Relaxed structures from a DFT study of these cases:
- the reaction Co(HCOO)* + Cl* + HCOOH(g) → Co(HCOO)2* + HCl(g) at a top Co atom (originally bonded to 5 Cl) on CoCl2(10-14)
- the reaction Co(HCOO)2* → Co vacancy + Co(HCOO)2(g) at a top Co atom (originally bonded to 5 Cl) on CoCl2(10-14)
- the reaction Co* + 2 Cl* → Co vacancy + CoCl2(g) at a top Co atom (originally bonded to 5 Cl) on CoCl2(10-14)
- the reaction Co* + 2 Cl* + 2 HCOOH(g) → Co vacancy + Co(HCOO)2(g) + 2 HCl(g) at a top Co atom (originally bonded to 5 Cl) on CoCl2(10-14)
- the etch reaction CoCl2(s) + 2 HCOOH(g) → Co(HCOO)2(g) + 2 HCl(g) of bulk CoCl2 (R-3m)
- a top Co atom (originally bonded to 5 Cl) carrying 1 HCOO (the surface has 1 Cl fewer) on CoCl2(10-14)
- a top Co atom (originally bonded to 5 Cl) carrying 2 HCOO (the surface has 2 Cl fewer) on CoCl2(10-14)

They can include metastable forms and reference structures, such as a clean host or a free molecule. Learned potentials proposed many of the starting structures, and made any amorphous part.

A slab (2 C, 46 Cl, 24 Co, 2 H and 4 O atoms, net moment 72 μB), relaxed in r2SCAN+rVV10 with the first 18 atoms held:
78
Lattice="12.6963 0 0 4.9352 11.6979 0 0 0 27.5" pbc="T T F"
Cl 12.586 0.162 6.004
Cl 2.826 2.115 6
Cl 5.766 4.064 6.002
Cl 8.706 6.013 6.003
Cl 11.646 7.96 6.004
Cl 14.584 9.909 6.005
Cl 7.898 0.851 6.411
Cl 10.836 2.801 6.411
Cl 13.774 4.753 6.413
Cl 4.016 6.702 6.414
Cl 6.955 8.65 6.414
Cl 9.894 10.598 6.411
Co 10.335 0.365 6.519
Co 13.272 2.317 6.518
Co 3.514 4.268 6.518
Co 6.454 6.216 6.52
Co 9.395 8.165 6.52
Co 12.332 10.114 6.519
Co 7.802 0.997 8.819
Cl 13.132 2.528 8.85
Co 10.729 2.952 8.816
Co 13.66 4.921 8.817
Cl 9.251 8.374 8.85
Co 6.843 8.818 8.829
Co 9.797 10.751 8.82
Cl 10.201 0.562 8.858
Cl 5.424 1.401 8.861
Cl 8.345 3.35 8.856
Cl 3.372 4.498 8.857
Cl 11.276 5.309 8.857
Cl 6.304 6.437 8.859
Co 3.909 6.873 8.856
Cl 14.234 7.283 8.92
Cl 4.454 9.212 8.949
Cl 12.205 10.314 8.857
Cl 7.414 11.159 8.873
Cl 2.982 1.948 11.238
Cl 13.577 4.979 11.243
Cl 7.742 1.094 11.267
Co 5.367 1.503 11.307
Cl 10.648 3.042 11.251
Co 8.272 3.45 11.296
Cl 5.881 3.89 11.268
Co 11.194 5.39 11.301
Cl 8.788 5.826 11.269
Cl 3.847 6.977 11.346
Cl 11.71 7.772 11.283
Cl 6.838 8.913 11.273
Cl 9.75 10.85 11.265
Co 7.377 11.27 11.322
Cl 4.98 11.694 11.319
Co 14.131 7.322 11.363
Co 4.463 9.324 11.423
Cl 14.741 9.706 11.539
O 4.739 9.635 13.469
Co 2.736 2.186 13.554
Co 5.697 4.064 13.605
Co 8.638 6.013 13.606
Co 11.539 7.928 13.629
Co 12.685 0.105 13.686
Cl 5.246 1.678 13.714
Cl 8.153 3.588 13.719
Cl 11.024 5.497 13.717
Cl 13.858 7.304 13.728
Cl 7.341 11.475 13.756
Cl 13.178 2.423 13.872
Co 14.488 9.83 13.853
Cl 3.458 4.304 14.127
Cl 6.388 6.219 14.136
Cl 9.299 8.169 14.143
O 15.438 11.611 14.188
Cl 12.259 10.066 14.266
C 4.379 9.032 14.544
O 15.903 8.949 14.944
H 5.173 8.59 15.158
C 10.885 0.076 15.409
O 12.09 0.185 15.675
H 10.127 0.107 16.202

A slab (2 C, 46 Cl, 24 Co, 2 H and 4 O atoms, net moment 72 μB), relaxed in r2SCAN+rVV10 with the first 18 atoms held:
78
Lattice="12.6963 0 0 4.9352 11.6979 0 0 0 27.5" pbc="T T F"
Cl 12.586 0.162 6.004
Cl 2.826 2.115 6
Cl 5.766 4.064 6.002
Cl 8.706 6.013 6.003
Cl 11.646 7.96 6.004
Cl 14.584 9.909 6.005
Cl 7.898 0.851 6.411
Cl 10.836 2.801 6.411
Cl 13.774 4.753 6.413
Cl 4.016 6.702 6.414
Cl 6.955 8.65 6.414
Cl 9.894 10.598 6.411
Co 10.335 0.365 6.519
Co 13.272 2.317 6.518
Co 3.514 4.268 6.518
Co 6.454 6.216 6.52
Co 9.395 8.165 6.52
Co 12.332 10.114 6.519
Co 7.8 1 8.818
Cl 13.132 2.53 8.85
Co 10.728 2.952 8.816
Co 13.658 4.923 8.816
Co 6.843 8.818 8.83
Co 9.796 10.749 8.821
Cl 10.2 0.564 8.857
Cl 5.422 1.4 8.861
Cl 8.342 3.351 8.856
Cl 3.372 4.498 8.857
Cl 11.273 5.308 8.858
Cl 6.305 6.437 8.86
Co 3.911 6.873 8.856
Cl 14.232 7.283 8.917
Cl 9.251 8.373 8.85
Cl 4.454 9.21 8.95
Cl 12.204 10.315 8.857
Cl 7.414 11.158 8.873
Cl 2.983 1.95 11.238
Cl 13.576 4.981 11.241
Cl 7.74 1.096 11.267
Co 5.365 1.501 11.308
Cl 10.646 3.043 11.252
Co 8.268 3.454 11.295
Cl 5.877 3.891 11.27
Co 11.193 5.39 11.302
Cl 8.787 5.829 11.269
Cl 3.844 6.975 11.346
Cl 11.708 7.774 11.285
Cl 6.835 8.911 11.277
Cl 9.748 10.849 11.267
Co 7.373 11.27 11.322
Cl 4.979 11.695 11.316
Co 14.128 7.327 11.358
Co 4.464 9.322 11.426
Cl 14.741 9.711 11.536
O 4.73 9.641 13.472
Co 2.74 2.187 13.557
Co 5.704 4.065 13.609
Co 8.639 6.019 13.607
Co 11.549 7.933 13.633
Co 12.679 0.116 13.683
Cl 5.247 1.676 13.713
Cl 8.152 3.591 13.72
Cl 11.025 5.498 13.716
Cl 13.865 7.307 13.724
Co 14.495 9.838 13.849
Cl 7.335 11.478 13.756
Cl 13.18 2.432 13.868
Cl 3.467 4.301 14.139
Cl 6.388 6.227 14.129
Cl 9.308 8.17 14.152
O 15.448 11.622 14.187
Cl 12.269 10.069 14.276
C 4.376 9.043 14.551
O 15.901 8.961 14.954
H 5.172 8.604 15.165
C 10.89 0.084 15.411
O 12.093 0.192 15.682
H 10.127 0.113 16.2

A slab (2 C, 46 Cl, 24 Co, 2 H and 4 O atoms, net moment 72 μB), relaxed in r2SCAN+rVV10 with the first 18 atoms held:
78
Lattice="12.6963 0 0 4.9352 11.6979 0 0 0 27.5" pbc="T T F"
Cl 12.586 0.162 6.004
Cl 2.826 2.115 6
Cl 5.766 4.064 6.002
Cl 8.706 6.013 6.003
Cl 11.646 7.96 6.004
Cl 14.584 9.909 6.005
Cl 7.898 0.851 6.411
Cl 10.836 2.801 6.411
Cl 13.774 4.753 6.413
Cl 4.016 6.702 6.414
Cl 6.955 8.65 6.414
Cl 9.894 10.598 6.411
Co 10.335 0.365 6.519
Co 13.272 2.317 6.518
Co 3.514 4.268 6.518
Co 6.454 6.216 6.52
Co 9.395 8.165 6.52
Co 12.332 10.114 6.519
Co 7.797 1.004 8.816
Co 10.727 2.967 8.821
Co 13.659 4.914 8.819
Co 3.916 6.861 8.832
Co 6.842 8.814 8.83
Co 9.792 10.754 8.826
Cl 10.195 0.576 8.858
Cl 5.413 1.407 8.869
Cl 13.123 2.526 8.852
Cl 8.344 3.366 8.855
Cl 3.369 4.476 8.85
Cl 11.278 5.328 8.9
Cl 6.324 6.43 8.852
Cl 14.223 7.265 8.884
Cl 9.256 8.379 8.859
Cl 4.465 9.209 8.895
Cl 12.199 10.319 8.861
Cl 7.407 11.16 8.888
Cl 13.587 4.974 11.246
Cl 7.734 1.123 11.26
Co 5.344 1.51 11.308
Cl 2.949 1.941 11.308
Cl 10.646 3.056 11.267
Co 8.268 3.484 11.28
Cl 5.872 3.894 11.273
Cl 8.828 5.853 11.289
Cl 3.892 6.922 11.262
Co 14.178 7.346 11.305
Cl 6.781 8.907 11.284
Cl 9.732 10.859 11.272
Co 7.343 11.254 11.333
Cl 4.942 11.685 11.338
Co 11.222 5.407 11.355
Co 4.393 9.306 11.356
Cl 11.776 7.799 11.517
Cl 14.752 9.647 11.462
Co 5.727 4.143 13.603
Co 8.631 6.077 13.612
Co 12.59 0.262 13.672
Cl 5.281 1.663 13.73
Co 2.856 2.139 13.653
Cl 8.132 3.67 13.729
Cl 14.129 7.168 13.686
Cl 7.266 11.414 13.746
Cl 11.064 5.415 13.806
Co 11.617 7.716 13.91
Cl 4.409 9.51 13.865
O 10.759 0.749 14.035
C 9.536 0.459 14.079
H 8.842 1.305 14.125
Cl 6.382 6.308 14.101
Cl 9.345 8.194 14.116
O 13.948 11.018 14.095
Cl 13.344 2.39 14.223
Cl 3.517 4.299 14.179
Co 14.815 9.305 14.221
O 12.155 8.564 15.551
O 14.285 9.058 16.104
C 13.095 8.773 16.369
H 12.827 8.713 17.433

A slab (2 C, 46 Cl, 24 Co, 2 H and 4 O atoms, net moment 72 μB), relaxed in r2SCAN+rVV10 with the first 18 atoms held:
78
Lattice="12.6963 0 0 4.9352 11.6979 0 0 0 27.5" pbc="T T F"
Cl 12.586 0.162 6.004
Cl 2.826 2.115 6
Cl 5.766 4.064 6.002
Cl 8.706 6.013 6.003
Cl 11.646 7.96 6.004
Cl 14.584 9.909 6.005
Cl 7.898 0.851 6.411
Cl 10.836 2.801 6.411
Cl 13.774 4.753 6.413
Cl 4.016 6.702 6.414
Cl 6.955 8.65 6.414
Cl 9.894 10.598 6.411
Co 10.335 0.365 6.519
Co 13.272 2.317 6.518
Co 3.514 4.268 6.518
Co 6.454 6.216 6.52
Co 9.395 8.165 6.52
Co 12.332 10.114 6.519
Co 7.802 1 8.821
Co 10.735 2.944 8.819
Co 13.663 4.918 8.817
Cl 9.254 8.379 8.847
Co 6.847 8.821 8.828
Co 9.789 10.76 8.822
Cl 10.205 0.56 8.86
Cl 5.425 1.407 8.871
Cl 13.136 2.524 8.852
Cl 8.352 3.349 8.864
Cl 3.369 4.487 8.855
Cl 11.278 5.3 8.855
Cl 6.303 6.434 8.859
Co 3.905 6.865 8.851
Cl 14.23 7.281 8.908
Cl 4.458 9.21 8.938
Cl 12.201 10.321 8.856
Cl 7.409 11.166 8.885
Cl 11.715 7.781 11.214
Cl 7.748 1.095 11.272
Co 5.371 1.507 11.318
Cl 2.984 1.953 11.258
Cl 10.664 3.044 11.26
Co 8.288 3.448 11.306
Cl 5.899 3.895 11.28
Cl 13.577 4.983 11.253
Co 11.206 5.39 11.295
Cl 8.811 5.827 11.277
Cl 3.807 6.941 11.323
Cl 6.849 8.905 11.259
Cl 9.745 10.856 11.27
Co 7.365 11.27 11.345
Co 14.112 7.334 11.357
Co 4.464 9.294 11.391
Cl 4.982 11.681 11.399
Cl 14.726 9.71 11.509
O 13.635 7.29 13.383
Co 11.467 7.915 13.518
Co 2.71 2.16 13.57
Co 5.697 4.056 13.615
Co 8.604 6.007 13.611
Cl 5.267 1.686 13.725
Cl 8.191 3.594 13.728
Cl 11.072 5.549 13.733
Cl 4.562 9.367 13.737
Co 12.69 0.043 13.834
Co 14.512 9.874 13.816
Cl 7.365 11.477 13.793
Cl 13.161 2.393 13.927
Cl 3.439 4.283 14.14
Cl 9.252 8.176 14.089
Cl 6.369 6.19 14.162
Cl 12.236 9.99 14.175
O 15.405 11.578 14.342
C 14.268 7.284 14.5
H 14.327 6.336 15.048
O 14.79 8.297 14.992
C 10.869 0.012 15.562
O 12.066 0.192 15.809
H 15.063 11.654 16.37

A molecule (2 C, 1 Co, 2 H and 4 O atoms, net moment 3 μB), relaxed in r2SCAN+rVV10:
9
pbc="F F F"
Co 0.011 -0.006 0.007
O -0.18 1.992 -0.09
C 1.079 2.056 -0.007
O 1.753 0.99 0.084
H 1.585 3.029 -0.015
O -0.704 -1.535 -1.084
C -1.083 -2.054 0.005
O -0.86 -1.452 1.095
H -1.603 -3.02 0.005

A molecule (2 C, 1 Co, 2 H and 4 O atoms, net moment 3 μB), relaxed in r2SCAN+rVV10:
9
pbc="F F F"
Co 0 0.001 0.003
O -1.324 -1.513 -0.199
C -0.834 -2.007 0.855
O 0.11 -1.409 1.446
H -1.224 -2.95 1.256
O -0.112 1.409 -1.444
C 0.833 2.007 -0.856
O 1.324 1.515 0.199
H 1.226 2.948 -1.26
